Relaxed crystal structures

Hf2S (P63/mmc), relaxed in r2SCAN+rVV10:
{"group": "P6_3/mmc", "cell": {"a": 3.369, "c": 11.716}, "sites": [["Hf", "4f", "1/3", "2/3", 0.1005], ["S", "2b", 0, 0, 0.25]]}

HfSi2 (Cmcm), relaxed in r2SCAN+rVV10:
{"group": "Cmcm", "cell": {"a": 3.649, "b": 14.521, "c": 3.638}, "sites": [["Hf", "4c", 0, 0.1055, 0.25], ["Si", "4c", 0, 0.4465, 0.25], ["Si", "4c", 0, 0.7498, 0.25]]}

Mg5Hf3 (P4/mmm), relaxed in r2SCAN+rVV10:
{"group": "P4/mmm", "cell": {"a": 3.097, "c": 18.525}, "sites": [["Mg", "1a", 0, 0, 0], ["Mg", "2g", 0, 0, 0.252], ["Mg", "2h", 0.5, 0.5, 0.1254], ["Hf", "1b", 0, 0, 0.5], ["Hf", "2h", 0.5, 0.5, 0.3811]]}

Mg5Hf3 (P-6m2), relaxed in r2SCAN+rVV10:
{"group": "P-6m2", "cell": {"a": 3.179, "c": 20.402}, "sites": [["Hf", "1a", 0, 0, 0], ["Hf", "2h", "1/3", "2/3", 0.121], ["Mg", "2g", 0, 0, 0.2481], ["Mg", "2h", "1/3", "2/3", 0.374], ["Mg", "1b", 0, 0, 0.5]]}

Hf2B3 (Cmcm), relaxed in r2SCAN+rVV10:
{"group": "Cmcm", "cell": {"a": 3.471, "b": 20.063, "c": 3.164}, "sites": [["Hf", "4c", 0, 0.0678, 0.25], ["Hf", "4c", 0, 0.7975, 0.25], ["B", "4c", 0, 0.3867, 0.25], ["B", "4c", 0, 0.4774, 0.25], ["B", "4c", 0, 0.6603, 0.25]]}

Hf2B3 (R-3m), relaxed in r2SCAN+rVV10:
{"group": "R-3m", "cell": {"a": 3.137, "c": 39.151}, "sites": [["Hf", "6c", 0, 0, 0.0445], ["Hf", "6c", 0, 0, 0.1326], ["B", "6c", 0, 0, 0.3335], ["B", "6c", 0, 0, 0.4224], ["B", "6c", 0, 0, 0.2446]]}

HfSe (P-6m2), relaxed in r2SCAN+rVV10:
{"group": "P-6m2", "cell": {"a": 3.5, "c": 3.605}, "sites": [["Hf", "1a", 0, 0, 0], ["Se", "1d", "1/3", "2/3", 0.5]]}

Hf2Se (P63/mmc), relaxed in r2SCAN+rVV10:
{"group": "P6_3/mmc", "cell": {"a": 3.429, "c": 12.168}, "sites": [["Hf", "4f", "1/3", "2/3", 0.0941], ["Se", "2b", 0, 0, 0.25]]}
